Relaxed structures: amorphous Si74Y26 oxide

A learned potential made each cell by melting and quenching, and DFT then relaxed it at 0 K.

A cell of the glass, with its volume free (O67Si26Y10), relaxed in r2SCAN+rVV10:
103
Lattice="11.3886 0 0 0 11.3886 0 0 0 11.3886" pbc="T T T"
Y 4.836 0.197 0.08
Y 1.93 2.403 0.171
Si 0.277 5.302 0.353
Y 6.765 8.862 0.517
Si 4.649 5.546 0.815
O 1.405 4.356 1.028
O 4.814 9.588 1.029
O 0.447 1.373 1.421
Si 0.195 11.155 1.383
O 11.177 6.289 1.531
O 1.424 10.157 1.471
Y 3.01 8.61 1.629
O 3.633 1.332 1.657
O 5.983 5.131 1.686
O 3.454 6.214 1.655
O 8.281 9.338 1.882
O 8.367 1.184 2.032
O 10.433 10.987 2.528
O 4.149 3.707 2.641
O 6.48 2.69 2.686
O 10.599 8.467 2.789
Si 9.509 9.663 2.827
Si 5.744 4.082 2.879
Si 3.662 2.163 3.021
Si 10.99 6.93 3.001
Y 10.346 2.09 3.123
Y 2.184 5.026 3.244
Si 7.518 1.634 3.374
O 2.196 2.582 3.526
O 9.784 6.131 3.747
O 3.608 8.616 3.744
O 0.994 6.866 3.833
O 0.241 3.825 4.039
O 6.643 0.495 4.168
O 4.451 1.766 4.341
O 8.603 2.334 4.297
O 5.968 4.743 4.299
O 9.108 9.932 4.372
O 0.21 1.261 4.632
Si 1.097 2.648 4.787
O 7.646 7.044 4.923
O 3.424 5.187 4.993
Si 5.313 0.642 5.118
Si 4.203 9.13 5.132
Si 9.154 6.548 5.169
O 4.362 10.752 5.162
Si 4.911 4.977 5.535
O 5.748 8.721 5.538
O 10.033 7.867 5.698
Si 9.939 9.518 5.683
O 0.095 9.897 5.947
Si 6.554 7.441 6.052
Y 1.183 7.789 6.093
O 1.597 2.6 6.275
O 9.24 5.451 6.346
O 5.505 6.266 6.3
O 3.255 8.633 6.379
O 5.183 3.733 6.518
O 5.629 1.172 6.627
Y 0.538 0.741 6.825
O 8.991 10.135 6.849
O 0.345 6.043 6.902
O 9.998 1.66 7.308
Si 5.832 2.589 7.411
O 7.394 7.759 7.417
Si 10.348 5.664 7.552
O 7.447 2.695 7.698
O 2.382 0.162 7.79
Si 8.754 1.919 8.22
O 1.587 7.88 8.412
Si 9.127 10.496 8.393
O 10.393 4.368 8.497
O 9.676 6.871 8.495
Y 3.676 8.531 8.607
Si 8.336 7.713 8.721
O 8.266 0.416 8.838
O 5.061 6.948 8.807
O 10.711 10.719 8.755
O 5.11 2.754 8.862
Si 2.832 0.11 9.296
O 8.624 9.228 9.259
O 4.085 10.467 9.568
O 9.192 2.53 9.744
Si 10.571 3.485 9.822
O 0.505 2.613 9.945
O 6.444 4.765 9.869
Si 6.033 6.336 9.878
O 7.44 7.199 10.005
Si 1.261 7.649 9.995
O 1.523 10.927 10.146
O 3.292 1.359 10.236
Si 0.064 10.278 10.152
Si 5.542 3.441 10.273
O 0.041 8.685 10.369
O 0.784 6.162 10.461
O 2.64 8.066 10.73
O 6.261 2.245 11.106
O 4.341 4.225 11.185
O 10.415 4.387 11.196
O 6.861 10.834 11.159
Y 8.167 1.053 11.283
O 5.378 6.753 11.339
O 10.617 10.967 11.377
